Relaxed surfaces of Ge2Ga15Al16As31 (R3m)

Miller indices refer to the conventional cell with roughly a = 8.0 Å, c = 78.4 Å. A slab's termination, or an adsorbate's site, needn't be the most stable one. Unless it was free, the lattice is the bulk crystal's, which may come from another functional.

A (1 0 -1 16) slab (48 Al, 93 As, 45 Ga and 6 Ge atoms), relaxed in r2SCAN with the first 64 atoms held:
192
Lattice="8.0326 0 0 0 45.423 0 0 0 24.1317" pbc="T T F"
Ga 4.016 17.081 10.983
Ge 4.016 28.397 11.04
Al 0 34.038 11.046
As 2.008 4.243 11.071
As 6.025 4.243 11.071
Ga 0 5.671 11.059
Ga 4.016 5.669 11.062
As 2.008 9.924 11.067
As 6.025 9.924 11.067
Al 0 11.342 11.071
Al 4.016 11.341 11.071
As 2.025 15.603 11.082
As 6.008 15.603 11.082
Ga 0 16.995 11.081
As 2.002 21.268 11.078
As 6.03 21.268 11.078
Al 0 22.652 11.149
Al 4.016 22.652 11.135
As 2.017 26.944 11.095
As 6.016 26.944 11.095
Ga 0 28.402 11.08
As 2.011 32.638 11.066
As 6.021 32.638 11.066
Al 4.016 34.059 11.062
As 2.005 38.312 11.065
As 6.028 38.312 11.065
Ga 0 39.744 11.056
Ga 4.016 39.739 11.059
As 2.008 43.995 11.063
As 6.024 43.995 11.063
Al 0 45.412 11.067
Al 4.016 45.413 11.065
Ge 0 24.169 13.006
As 0 35.498 13.044
As 0 1.41 13.073
As 4.016 1.413 13.069
Al 2.008 2.829 13.073
Al 6.025 2.829 13.073
As 0 7.086 13.076
As 4.016 7.085 13.079
Ga 2.009 8.512 13.067
Ga 6.024 8.512 13.067
As 0 12.763 13.078
As 4.016 12.765 13.074
Al 2.007 14.182 13.077
Al 6.026 14.182 13.077
As 0 18.439 13.079
As 4.016 18.42 13.072
Ga 2.02 19.853 13.099
Ga 6.013 19.853 13.099
As 4.016 24.117 13.091
Al 2.001 25.483 13.148
Al 6.032 25.483 13.148
As 0 29.772 13.112
As 4.016 29.773 13.093
Ga 1.984 31.209 13.063
Ga 6.048 31.209 13.063
As 4.016 35.475 13.07
Al 2.031 36.911 13.075
Al 6.002 36.911 13.075
As 0 41.155 13.073
As 4.016 41.158 13.076
Ga 2.006 42.582 13.06
Ga 6.027 42.582 13.06
As 2.008 4.091 6.837
As 6.024 4.091 6.837
As 1.999 15.359 6.813
As 6.033 15.359 6.813
As 2.002 26.805 6.818
As 6.031 26.805 6.818
As 2.008 38.163 6.831
As 6.024 38.163 6.831
As 2.009 9.778 6.863
As 6.024 9.778 6.863
As 1.952 21.178 6.911
As 6.08 21.178 6.911
As 2.012 32.488 6.852
As 6.021 32.488 6.852
As 2.008 43.841 6.857
As 6.024 43.841 6.857
Al 4.016 16.573 7.448
Al 0 5.27 7.507
Al 4.016 5.27 7.508
Ga 0 10.963 7.536
Ga 4.016 10.964 7.537
Al 0 16.543 7.484
Ge 0 22.441 7.48
Al 0 27.977 7.497
Al 4.016 27.954 7.469
Ga 0 33.667 7.519
Ga 4.016 33.673 7.522
Al 0 39.338 7.501
Al 4.016 39.338 7.502
Ga 0 45.027 7.527
Ga 4.016 45.027 7.526
Ga 4.016 22.321 7.568
Ge 4.016 18.468 8.93
Ga 2.008 2.888 8.987
Ga 6.025 2.888 8.987
Al 2.009 8.548 9
Al 6.024 8.548 9
Ga 2.005 14.237 9
Ga 6.028 14.237 9
As 0 18.424 9.041
Ga 2.038 25.595 8.978
Ga 5.995 25.595 8.978
As 4.016 29.839 9.023
Al 1.991 31.265 8.999
Al 6.042 31.265 8.999
Ga 2.009 36.952 8.978
Ga 6.024 36.952 8.978
Al 2.009 42.616 8.997
Al 6.024 42.616 8.997
As 0 1.449 9.081
As 4.016 1.449 9.079
As 0 7.117 9.06
As 4.016 7.116 9.062
As 0 12.797 9.1
As 4.016 12.802 9.096
Al 2.01 19.807 9.08
Al 6.023 19.807 9.08
As 0 24.182 9.138
As 4.016 24.152 9.133
As 0 29.828 9.058
As 0 35.519 9.077
As 4.016 35.52 9.079
As 0 41.187 9.056
As 4.016 41.185 9.06
Ga 0 0.044 15.139
Ga 4.016 0.045 15.135
As 2.008 4.282 15.061
As 6.025 4.282 15.061
As 2.009 9.961 15.072
As 6.024 9.961 15.072
Ga 0 11.393 15.14
Ga 4.016 11.395 15.137
As 2.008 15.635 15.07
As 6.024 15.635 15.07
As 1.989 21.321 15.092
As 6.043 21.321 15.092
Ga 0 22.807 15.066
As 2.034 27.004 15.084
As 5.998 27.004 15.084
As 2.016 32.635 15.098
As 6.017 32.635 15.098
Ge 0 34.059 15.054
Ga 4.016 34.107 15.141
As 2.009 38.364 15.061
As 6.023 38.364 15.061
As 2.008 44.034 15.063
As 6.025 44.034 15.063
Al 0 5.714 15.155
Al 4.016 5.714 15.157
Al 0 17.063 15.162
Al 4.016 17.065 15.162
Ga 4.016 22.712 15.16
Al 0 28.365 15.223
Al 0 39.796 15.157
Al 4.016 39.8 15.159
Al 4.016 28.442 15.323
Ga 2.008 2.441 16.626
Ga 6.025 2.441 16.626
Al 2.009 8.109 16.617
Al 6.024 8.109 16.617
Ga 2.007 13.792 16.634
Ga 6.025 13.792 16.634
Al 2.008 19.46 16.631
Al 6.025 19.46 16.631
Ga 2.037 36.507 16.595
Ga 5.995 36.507 16.595
Al 2.009 42.19 16.616
Al 6.024 42.19 16.616
Ga 1.999 25.14 16.652
Ga 6.034 25.14 16.652
Al 2.008 30.771 16.726
Al 6.024 30.771 16.726
As 0 35.276 17.191
As 0 1.247 17.298
As 4.016 1.246 17.295
As 0 6.94 17.284
As 4.016 6.94 17.286
As 0 12.598 17.301
As 4.016 12.599 17.299
As 0 18.293 17.293
As 4.016 18.296 17.296
As 0 23.948 17.306
As 4.016 23.964 17.303
As 0 29.638 17.323
As 4.016 35.315 17.311
As 0 41.018 17.284
As 4.016 41.02 17.289
Ge 4.016 29.707 17.451

A (11-20) slab (48 Al, 93 As, 45 Ga and 6 Ge atoms), relaxed in r2SCAN:
192
Lattice="13.9129 0 0 4.6376 26.206 0 0 0 26.0127" pbc="T T F"
As 8.034 18.872 6.746
As 10.386 22.183 6.685
As 10.386 2.51 6.801
As 12.623 5.792 6.755
As 14.946 9.098 6.76
As 3.361 12.348 6.765
As 5.681 15.635 6.763
As 12.631 25.531 6.901
Ga 14.659 6.825 7.4
Ga 5.404 13.363 7.41
Ga 10.068 19.921 7.416
Ga 10.158 0.249 7.533
Al 12.469 3.519 7.511
Al 3.082 10.082 7.467
Al 7.746 16.603 7.453
Al 12.403 23.195 7.459
Ga 5.138 25.846 8.433
As 9.196 5.76 8.726
As 11.513 9.047 8.735
As 13.829 12.32 8.729
As 16.148 15.609 8.731
As 4.546 18.859 8.726
As 6.91 2.521 8.769
Al 9.413 23.076 8.806
As 9.258 25.525 8.78
As 13.977 2.262 8.944
Al 9.263 3.305 8.894
As 2.346 5.707 8.933
Ga 11.51 6.598 8.886
Al 13.819 9.86 8.889
As 6.994 12.239 8.942
Ga 16.127 13.167 8.884
Al 4.543 16.4 8.889
Ga 6.871 19.563 8.884
As 13.965 22.044 8.924
Ge 6.927 0.108 9.001
As 4.688 8.956 8.959
As 9.335 15.486 8.962
As 11.645 18.798 8.952
As 16.44 25.405 8.972
Ge 7.286 21.947 9.323
Al 2.098 3.369 9.452
Ga 4.488 6.609 9.482
Al 6.839 9.9 9.483
Ga 9.154 13.13 9.486
Al 11.478 16.456 9.486
Ga 13.807 19.713 9.498
Al 16.042 23.129 9.497
As 10.478 2.451 10.937
Al 5.953 3.131 10.907
As 12.763 5.666 10.923
Ga 8.341 6.373 10.875
As 15.084 8.992 10.926
Al 10.644 9.64 10.88
As 3.479 12.253 10.921
Ga 12.976 12.934 10.878
As 5.81 15.536 10.927
Al 15.28 16.221 10.876
Ga 3.686 19.519 10.874
As 10.429 22.086 10.925
As 5.843 25.399 10.937
Ga 8.231 26.051 10.943
Ga 10.541 0.012 10.978
As 3.605 2.353 11.013
Al 12.818 3.197 10.957
Ga 15.04 6.544 11.046
As 8.148 18.769 10.953
As 17.506 22.011 11.017
Al 12.765 22.911 11.04
Al 5.861 22.965 11.046
As 12.818 25.381 10.964
As 5.959 5.612 11.055
As 8.279 8.873 11.051
Al 3.475 9.805 11.054
As 10.611 12.133 11.065
Ga 5.772 13.088 11.06
As 12.92 15.435 11.053
Al 8.122 16.315 11.061
As 15.245 18.702 11.081
Ga 10.438 19.632 11.07
As 7.038 2.421 13.006
As 13.993 2.416 13.006
Al 2.434 3.19 13.006
Al 9.384 3.196 13.006
As 2.363 5.663 13.006
As 9.364 5.656 13.006
Ga 11.706 6.449 13.006
Ga 4.69 6.468 13.006
As 4.71 8.94 13.006
As 11.676 8.923 13.006
Al 7.05 9.726 13.006
Al 13.994 9.739 13.006
As 7.015 12.202 13.006
As 13.998 12.207 13.006
Ga 2.412 13.026 13.006
Ga 9.349 12.998 13.006
As 9.363 15.467 13.006
As 16.306 15.493 13.006
Al 4.715 16.295 13.006
Al 11.692 16.296 13.006
As 4.704 18.765 13.006
As 11.691 18.767 13.006
Ga 7.022 19.555 13.006
Ga 14.009 19.709 13.006
As 7.049 22.022 13.006
Ge 13.971 22.132 13.006
Al 9.35 22.889 13.006
Al 16.309 22.865 13.006
As 9.365 25.337 13.006
As 16.352 25.354 13.006
Ge 4.792 26.16 13.006
Ga 11.671 26.177 13.006
As 10.611 12.133 14.947
As 15.245 18.702 14.932
Ga 10.438 19.632 14.942
Ga 10.541 0.012 15.035
As 3.605 2.353 14.999
As 5.959 5.612 14.958
Ga 15.04 6.544 14.966
As 8.279 8.873 14.962
Al 3.475 9.805 14.959
Ga 5.772 13.088 14.953
As 12.92 15.435 14.96
Al 8.122 16.315 14.951
As 17.506 22.011 14.996
Al 12.765 22.911 14.973
Al 5.861 22.965 14.967
As 12.818 25.381 15.049
As 10.478 2.451 15.076
Al 5.953 3.131 15.106
Al 12.818 3.197 15.056
As 12.763 5.666 15.09
Ga 8.341 6.373 15.137
As 15.084 8.992 15.087
Al 10.644 9.64 15.132
As 3.479 12.253 15.092
Ga 12.976 12.934 15.135
As 5.81 15.536 15.085
Al 15.28 16.221 15.137
As 8.148 18.769 15.059
Ga 3.686 19.519 15.139
As 10.429 22.086 15.088
As 5.843 25.399 15.076
Ga 8.231 26.051 15.07
Ga 4.488 6.609 16.531
Al 6.839 9.9 16.529
Ga 9.154 13.13 16.526
Al 11.478 16.456 16.527
Ga 13.807 19.713 16.514
Al 16.042 23.129 16.515
Al 2.098 3.369 16.561
Ge 7.286 21.947 16.69
Ge 6.927 0.108 17.012
As 16.44 25.405 17.041
As 13.977 2.262 17.069
Al 9.263 3.305 17.118
As 2.346 5.707 17.08
Ga 11.51 6.598 17.126
As 4.688 8.956 17.054
Al 13.819 9.86 17.123
As 6.994 12.239 17.07
Ga 16.127 13.167 17.128
As 9.335 15.486 17.05
Al 4.543 16.4 17.124
As 11.645 18.798 17.061
Ga 6.871 19.563 17.129
As 13.965 22.044 17.089
As 6.91 2.521 17.243
Al 9.413 23.076 17.206
As 9.258 25.525 17.232
As 9.196 5.76 17.287
As 11.513 9.047 17.278
As 13.829 12.32 17.284
As 16.148 15.609 17.282
As 4.546 18.859 17.287
Ga 5.138 25.846 17.579
Ga 10.158 0.249 18.48
Al 12.469 3.519 18.502
Al 3.082 10.082 18.546
Ga 14.659 6.825 18.612
Ga 5.404 13.363 18.603
Al 7.746 16.603 18.56
Ga 10.068 19.921 18.597
Al 12.403 23.195 18.554
As 12.631 25.531 19.111
As 10.386 2.51 19.212
As 3.361 12.348 19.248
As 5.681 15.635 19.25
As 12.623 5.792 19.258
As 14.946 9.098 19.253
As 8.034 18.872 19.266
As 10.386 22.183 19.327

A (1 0 -1 16) slab (48 Al, 93 As, 45 Ga and 6 Ge atoms), relaxed in r2SCAN with the first 64 atoms held:
192
Lattice="8.0326 0 0 0 45.423 0 0 0 24.1231" pbc="T T F"
Ga 2.008 2.83 11.044
Ga 6.025 2.83 11.044
Ge 4.016 18.487 10.983
Ga 2.032 25.527 11.041
Ga 6.001 25.527 11.041
As 0 29.793 11.048
As 4.016 29.816 11.021
Ga 2.01 36.9 11.038
Ga 6.022 36.9 11.038
As 0 41.154 11.047
As 0 1.403 11.056
As 4.016 1.404 11.054
As 0 7.083 11.052
As 4.016 7.081 11.055
Al 2.009 8.5 11.054
Al 6.023 8.5 11.054
As 0 12.739 11.05
As 4.016 12.757 11.057
Ga 1.996 14.171 11.077
Ga 6.036 14.171 11.077
As 0 18.435 11.068
Al 2.015 19.801 11.126
Al 6.017 19.801 11.126
As 0 24.091 11.071
As 4.016 24.09 11.09
Al 1.986 31.229 11.053
Al 6.047 31.229 11.053
As 0 35.477 11.053
As 4.016 35.473 11.051
As 4.016 41.151 11.051
Al 2.009 42.57 11.05
Al 6.024 42.57 11.05
Ga 4.016 17.081 12.974
Ge 4.016 28.397 13.03
Al 0 34.038 13.037
Ga 0 39.744 13.046
As 2.008 4.243 13.062
As 6.025 4.243 13.062
Ga 0 5.671 13.05
Ga 4.016 5.669 13.053
As 2.008 9.924 13.058
As 6.025 9.924 13.058
Al 0 11.342 13.062
Al 4.016 11.341 13.062
As 2.025 15.603 13.073
As 6.008 15.603 13.073
Ga 0 16.995 13.072
As 2.002 21.268 13.069
As 6.03 21.268 13.069
Al 0 22.652 13.14
Al 4.016 22.652 13.126
As 2.017 26.944 13.086
As 6.016 26.944 13.086
Ga 0 28.402 13.071
As 2.011 32.638 13.057
As 6.021 32.638 13.057
Al 4.016 34.059 13.053
As 2.005 38.312 13.056
As 6.028 38.312 13.056
Ga 4.016 39.739 13.05
As 2.008 43.995 13.053
As 6.024 43.995 13.053
Al 0 45.412 13.058
Al 4.016 45.413 13.056
As 4.016 12.497 6.744
As 0 1.252 6.817
As 4.016 1.253 6.815
As 0 6.928 6.842
As 4.016 6.92 6.84
As 0 18.289 6.849
As 4.016 18.336 6.793
As 4.016 23.958 6.802
As 0 29.648 6.835
As 4.016 29.655 6.844
As 0 35.321 6.807
As 4.016 35.319 6.812
As 0 41.007 6.837
As 4.016 41.008 6.838
As 0 23.955 6.854
Ge 0 12.95 7.031
Al 2.188 13.841 7.438
Al 5.845 13.841 7.438
Al 2.008 2.423 7.485
Al 6.024 2.423 7.485
Ga 2.012 8.1 7.511
Ga 6.02 8.1 7.511
Ga 2.003 19.473 7.499
Ga 6.03 19.473 7.499
Al 2.037 25.149 7.493
Al 5.995 25.149 7.493
Ga 2.004 30.837 7.507
Ga 6.029 30.837 7.507
Al 2.008 36.497 7.479
Al 6.025 36.497 7.479
Ga 2.008 42.188 7.504
Ga 6.025 42.188 7.504
Ga 0 11.402 8.95
Ga 0 0.042 8.971
Ga 4.016 0.042 8.969
As 2.008 4.274 9.041
As 6.025 4.274 9.041
Al 0 5.696 8.989
Al 4.016 5.695 8.991
Ga 4.016 11.377 8.991
Al 0 17.041 9.001
Al 4.016 17.101 8.979
Ge 0 22.738 8.992
Ga 4.016 22.781 8.99
As 2.005 26.991 9.044
As 6.028 26.991 9.044
Al 0 28.423 8.978
Al 4.016 28.401 8.962
Ga 0 34.128 8.968
Ga 4.016 34.12 8.969
As 2.009 38.346 9.033
As 6.024 38.346 9.033
Al 0 39.772 8.98
Al 4.016 39.773 8.98
As 2.003 9.955 9.057
As 6.03 9.955 9.057
As 2.027 15.626 9.057
As 6.005 15.626 9.057
As 2.006 21.312 9.106
As 6.026 21.312 9.106
As 2.008 32.681 9.059
As 6.025 32.681 9.059
As 2.008 44.033 9.062
As 6.024 44.033 9.062
As 0 1.443 15.047
As 4.016 1.443 15.046
As 4.016 12.795 15.046
As 4.016 18.466 15.049
Ge 0 24.228 15.012
As 4.016 29.845 15.02
As 0 35.448 15.03
Al 2.008 2.867 15.145
Al 6.025 2.867 15.145
As 0 7.122 15.053
As 4.016 7.122 15.054
Ga 2.008 8.549 15.128
Ga 6.024 8.549 15.128
As 0 12.788 15.051
Al 2.005 14.221 15.145
Al 6.028 14.221 15.145
As 0 18.472 15.057
As 4.016 24.135 15.098
As 0 29.831 15.067
Ga 1.976 31.294 15.122
Ga 6.056 31.294 15.122
As 4.016 35.494 15.051
Al 1.987 36.904 15.127
Al 6.046 36.904 15.127
As 0 41.186 15.055
As 4.016 41.184 15.057
Ga 2.009 42.613 15.122
Ga 6.024 42.613 15.122
Ga 2.014 19.895 15.16
Ga 6.018 19.895 15.16
Al 2.02 25.543 15.238
Al 6.013 25.543 15.238
Al 0 5.269 16.604
Al 4.016 5.269 16.605
Ga 0 10.945 16.616
Ga 4.016 10.951 16.613
Al 0 16.618 16.607
Al 4.016 16.624 16.596
Ga 0 22.392 16.58
Al 0 27.967 16.628
Al 4.016 28 16.631
Ga 4.016 33.63 16.625
Al 0 39.315 16.594
Al 4.016 39.308 16.588
Ga 0 45.018 16.614
Ga 4.016 45.019 16.613
Ga 4.016 22.25 16.665
Ge 0 34.04 17.113
As 2.008 4.106 17.271
As 6.025 4.106 17.271
As 2.01 9.76 17.285
As 6.023 9.76 17.285
As 2.01 15.454 17.269
As 6.022 15.454 17.269
As 1.972 21.116 17.297
As 6.061 21.116 17.297
As 2.026 26.872 17.327
As 6.006 26.872 17.327
As 1.979 32.481 17.259
As 6.054 32.481 17.259
As 2.006 38.15 17.253
As 6.027 38.15 17.253
As 2.008 43.832 17.279
As 6.024 43.832 17.279

A (0001) slab (32 Al, 62 As, 30 Ga and 4 Ge atoms), relaxed in r2SCAN with the first 88 atoms held:
128
Lattice="8.0326 0 0 0 13.9129 0 0 0 40.146" pbc="T T F"
As 0 2.329 12.569
As 4.016 2.319 12.553
As 2 5.792 12.569
As 6.033 5.792 12.569
As 0 9.275 12.553
As 4.016 9.285 12.569
As 2.017 12.749 12.569
As 6.016 12.749 12.569
Ga 2.032 1.173 13.423
Ga 6.001 1.173 13.423
Ga 4.016 4.61 13.423
Ga 1.984 8.13 13.423
Ga 6.048 8.13 13.423
Ga 0 11.567 13.423
Ge 0 4.638 13.453
Ge 4.016 11.594 13.453
As 2.005 1.158 15.878
As 6.028 1.158 15.878
As 0 4.638 15.913
As 4.016 4.641 15.878
As 2.011 8.114 15.878
As 6.021 8.114 15.878
As 0 11.598 15.878
As 4.016 11.594 15.913
Al 0 0 16.701
Al 4.016 0.026 16.702
Al 2.031 3.465 16.702
Al 6.002 3.465 16.702
Al 0 6.983 16.702
Al 4.016 6.956 16.701
Al 1.986 10.422 16.702
Al 6.047 10.422 16.702
As 0 0 19.152
As 2.005 3.48 19.152
As 6.028 3.48 19.152
As 0 6.952 19.152
As 4.016 6.956 19.152
As 2.012 10.437 19.152
As 6.021 10.437 19.152
As 4.016 13.909 19.152
Ga 0 2.316 19.986
Ga 4.016 2.319 19.98
Ga 2.01 5.798 19.986
Ga 6.022 5.798 19.986
Ga 0 9.275 19.98
Ga 4.016 9.273 19.986
Ga 2.006 12.755 19.986
Ga 6.027 12.755 19.986
As 0 2.319 22.433
As 4.016 2.319 22.428
As 2.008 5.797 22.433
As 6.025 5.797 22.433
As 0 9.275 22.428
As 4.016 9.275 22.433
As 2.008 12.753 22.433
As 6.024 12.753 22.433
Al 2.009 1.16 23.247
Al 6.024 1.16 23.247
Al 0 4.638 23.249
Al 4.016 4.637 23.247
Al 2.008 8.116 23.247
Al 6.025 8.116 23.247
Al 0 11.593 23.247
Al 4.016 11.594 23.249
As 2.009 1.16 25.698
As 6.024 1.16 25.698
As 0 4.638 25.7
As 4.016 4.637 25.698
As 2.008 8.116 25.698
As 6.025 8.116 25.698
As 0 11.593 25.698
As 4.016 11.594 25.7
Ga 0 0 26.528
Ga 4.016 0.001 26.531
Ga 2.009 3.478 26.531
Ga 6.024 3.478 26.531
Ga 0 6.957 26.531
Ga 4.016 6.956 26.528
Ga 2.008 10.434 26.531
Ga 6.025 10.434 26.531
As 0 0 28.974
As 4.016 0 28.978
As 2.008 3.478 28.978
As 6.025 3.478 28.978
As 0 6.956 28.978
As 4.016 6.956 28.974
As 2.008 10.435 28.978
As 6.024 10.435 28.978
Ga 0 11.895 8.249
As 4.016 0.07 9.036
As 0 6.966 9.038
As 2.052 3.474 9.054
As 5.981 3.474 9.054
As 1.916 10.491 9.262
As 6.116 10.491 9.262
Ge 0 0.037 9.704
Ge 4.016 6.882 9.902
Al 4.016 9.372 9.908
Al 4.016 2.341 10.019
Al 0 2.563 9.959
Al 1.808 5.676 10.023
Al 6.225 5.676 10.023
Al 0 9.146 10.093
Al 2.21 12.812 10.096
Al 5.822 12.812 10.096
Al 0 2.323 29.777
Al 4.016 2.317 29.771
Al 2.003 5.792 29.78
Al 6.029 5.792 29.78
Al 0 9.278 29.768
Al 4.016 9.284 29.826
Al 2.014 12.752 29.826
Al 6.019 12.752 29.826
As 4.016 2.296 32.298
As 0 2.49 32.281
As 1.847 5.722 32.282
As 6.186 5.722 32.282
As 0 9.299 32.285
As 4.016 9.572 32.324
Ga 0 11.791 32.35
As 2.248 12.595 32.326
As 5.785 12.595 32.326
Ga 1.894 1.031 32.375
Ga 6.138 1.031 32.375
Ga 4.016 4.74 32.392
Ga 2.149 8.097 32.374
Ga 5.884 8.097 32.374
Ga 0 4.639 33.974

A (01-12) slab (32 Al, 62 As, 30 Ga and 4 Ge atoms), relaxed in r2SCAN with the first 48 atoms held:
128
Lattice="8.0326 0 0 0 26.6132 0 0 0 26.3812" pbc="T T F"
As 0 1.21 10.838
As 4.016 1.244 10.848
As 2.008 7.866 10.842
As 6.024 7.866 10.842
As 0 14.509 10.84
As 4.016 14.514 10.841
As 2.014 21.152 10.835
As 6.019 21.152 10.835
Al 1.986 1.817 12.14
Al 6.047 1.817 12.14
Al 0 8.466 12.127
Al 4.016 8.468 12.126
Al 2.007 15.114 12.124
Al 6.026 15.114 12.124
Al 0 21.69 12.111
Al 4.016 21.678 12.117
As 0 24.145 12.546
As 4.016 24.163 12.539
As 2.012 4.232 12.552
As 6.021 4.232 12.552
As 0 10.879 12.554
As 4.016 10.881 12.553
As 2.025 17.524 12.561
As 6.008 17.524 12.561
Ga 0 4.845 13.84
Ga 4.016 4.851 13.843
Ga 2.008 11.498 13.84
Ga 6.025 11.498 13.84
Ga 0 18.118 13.82
Ga 1.984 24.801 13.825
Ga 6.048 24.801 13.825
Ga 4.016 18.243 13.856
As 2.011 0.603 14.268
As 6.021 0.603 14.268
As 0 7.256 14.266
As 4.016 7.26 14.267
As 2.008 13.907 14.266
As 6.024 13.907 14.266
As 0 20.545 14.27
Ge 4.016 20.643 14.281
Al 0 1.217 15.526
Al 0 14.507 15.55
Al 2.015 21.074 15.53
Al 6.017 21.074 15.53
Al 4.016 1.211 15.552
Al 2.008 7.86 15.551
Al 6.025 7.86 15.551
Al 4.016 14.508 15.551
Ge 0.071 22.065 6.959
As 2.021 1.995 7.209
As 6.02 1.999 7.191
As 3.995 8.637 7.2
As 0.017 8.668 7.21
As 1.982 15.302 7.22
As 6.036 15.321 7.197
As 4.029 21.969 7.183
Ga 4.878 19.75 7.514
Ga 7.385 19.845 7.52
Ga 4.783 6.453 7.578
Ga 7.268 6.483 7.572
Ga 2.758 13.115 7.597
Ga 5.244 13.137 7.563
Ga 1.259 26.422 7.622
Ga 6.797 26.431 7.605
Al 4.028 2.312 8.56
Al 8.029 2.445 8.571
Al 2.015 8.96 8.588
Al 6.012 9.086 8.568
Al 8.019 15.62 8.59
Al 4.017 15.744 8.572
Al 2.016 22.225 8.578
Al 6.09 22.27 8.578
As 3.988 18.141 9.149
As 8.03 18.08 9.131
As 0.02 4.825 9.19
As 4.003 4.751 9.153
As 2.001 11.402 9.168
As 6.047 11.474 9.165
As 2.028 24.701 9.173
As 6.012 24.729 9.174
Ga 6.006 5.435 10.431
Ga 2.035 5.475 10.398
Ga 0.016 12.119 10.393
Ga 4.019 12.082 10.429
Ga 1.979 18.738 10.394
Ga 6.027 18.699 10.421
Ge 4.016 25.434 10.431
Ga 0.003 25.389 10.467
As 7.993 3.636 15.931
As 2.049 10.282 15.934
As 8.001 16.932 15.937
As 2.069 23.564 15.919
As 4.043 3.621 16.101
As 5.999 10.266 16.103
As 4.047 16.913 16.1
As 5.983 23.547 16.066
Ga 1.917 4.034 17.307
Ga 0.092 10.679 17.305
Ga 1.93 17.294 17.315
Ge 0.11 24.025 17.271
Ga 6.112 4.183 17.4
Ga 3.931 10.823 17.404
Ga 6.112 17.443 17.404
Ga 3.941 24.122 17.394
As 0.023 26.485 17.639
As 2.002 6.48 17.653
As 0.005 13.123 17.654
As 2.007 19.746 17.69
As 4.022 0.058 17.81
As 6.026 6.714 17.82
As 4.014 13.35 17.818
As 6.066 19.996 17.845
Al 6.149 1.043 18.526
Al 3.882 7.68 18.537
Al 6.155 14.319 18.537
Al 3.913 20.963 18.462
Al 1.908 1.053 18.551
Al 0.13 7.679 18.558
Al 1.88 14.313 18.562
Al 0.156 20.941 18.578
As 0.808 23.09 19.524
As 1.272 3.13 19.572
As 6.776 3.113 19.58
As 0.74 9.766 19.567
As 3.267 9.755 19.584
As 1.269 16.397 19.576
As 6.775 16.393 19.588
As 3.312 23.041 19.553

A (01-12) slab (32 Al, 62 As, 30 Ga and 4 Ge atoms), relaxed in r2SCAN with the first 48 atoms held:
128
Lattice="8.0326 0 0 0 26.6132 0 0 0 26.3812" pbc="T T F"
As 0 1.21 10.838
As 4.016 1.244 10.848
As 2.008 7.866 10.842
As 6.024 7.866 10.842
As 0 14.509 10.84
As 4.016 14.514 10.841
As 2.014 21.152 10.835
As 6.019 21.152 10.835
Al 1.986 1.817 12.14
Al 6.047 1.817 12.14
Al 0 8.466 12.127
Al 4.016 8.468 12.126
Al 2.007 15.114 12.124
Al 6.026 15.114 12.124
Al 0 21.69 12.111
Al 4.016 21.678 12.117
As 0 24.145 12.546
As 4.016 24.163 12.539
As 2.012 4.232 12.552
As 6.021 4.232 12.552
As 0 10.879 12.554
As 4.016 10.881 12.553
As 2.025 17.524 12.561
As 6.008 17.524 12.561
Ga 0 4.845 13.84
Ga 4.016 4.851 13.843
Ga 2.008 11.498 13.84
Ga 6.025 11.498 13.84
Ga 0 18.118 13.82
Ga 1.984 24.801 13.825
Ga 6.048 24.801 13.825
Ga 4.016 18.243 13.856
As 2.011 0.603 14.268
As 6.021 0.603 14.268
As 0 7.256 14.266
As 4.016 7.26 14.267
As 2.008 13.907 14.266
As 6.024 13.907 14.266
As 0 20.545 14.27
Ge 4.016 20.643 14.281
Al 0 1.217 15.526
Al 0 14.507 15.55
Al 2.015 21.074 15.53
Al 6.017 21.074 15.53
Al 4.016 1.211 15.552
Al 2.008 7.86 15.551
Al 6.025 7.86 15.551
Al 4.016 14.508 15.551
Ge 0.016 22.174 6.981
As 2.02 1.976 7.211
As 6.02 2.003 7.187
As 3.995 8.636 7.199
As 0.018 8.667 7.208
As 1.988 15.302 7.216
As 6.043 15.318 7.194
As 4.009 21.972 7.198
Ga 4.783 6.452 7.577
Ga 7.268 6.482 7.571
Ga 2.762 13.114 7.596
Ga 5.248 13.134 7.561
Ga 4.889 19.792 7.557
Ga 7.465 19.931 7.592
Ga 1.259 26.403 7.637
Ga 6.795 26.434 7.604
Al 1.976 22.144 8.542
Al 4.028 2.309 8.558
Al 8.03 2.442 8.568
Al 2.014 8.958 8.587
Al 6.013 9.084 8.567
Al 8.026 15.621 8.587
Al 4.024 15.739 8.568
Al 6.055 22.309 8.565
As 0.006 18.086 9.134
As 4.003 4.749 9.152
As 0.021 4.823 9.188
As 2.003 11.402 9.166
As 6.049 11.473 9.165
As 4.009 18.135 9.15
As 2.013 24.659 9.171
As 5.996 24.748 9.183
Ga 6.007 5.433 10.429
Ga 2.035 5.474 10.397
Ga 0.018 12.118 10.393
Ga 4.02 12.081 10.429
Ga 1.993 18.742 10.399
Ga 6.039 18.704 10.43
Ge 3.993 25.436 10.426
Ga 0 25.387 10.463
As 7.992 3.636 15.932
As 2.05 10.283 15.934
As 8 16.931 15.937
As 2.059 23.561 15.918
As 4.042 3.621 16.101
As 5.999 10.268 16.102
As 4.045 16.914 16.099
As 5.994 23.542 16.07
Ga 1.916 4.034 17.308
Ga 0.092 10.679 17.306
Ga 1.929 17.292 17.316
Ge 0.106 24.04 17.276
Ga 6.111 4.185 17.402
Ga 3.931 10.824 17.404
Ga 6.11 17.44 17.405
Ga 3.939 24.134 17.398
As 0.021 26.492 17.641
As 2.002 6.482 17.654
As 0.005 13.124 17.654
As 1.998 19.745 17.69
As 4.022 0.062 17.812
As 6.026 6.718 17.821
As 4.014 13.352 17.819
As 6.054 19.992 17.843
Al 6.146 1.05 18.527
Al 3.882 7.685 18.536
Al 6.156 14.319 18.539
Al 3.902 20.963 18.464
Al 1.909 1.057 18.551
Al 0.131 7.685 18.557
Al 1.88 14.313 18.563
Al 0.142 20.938 18.57
As 3.299 23.045 19.547
As 0.783 23.091 19.512
As 1.272 3.132 19.573
As 6.776 3.117 19.583
As 0.741 9.771 19.568
As 3.267 9.759 19.585
As 1.268 16.398 19.578
As 6.775 16.393 19.59
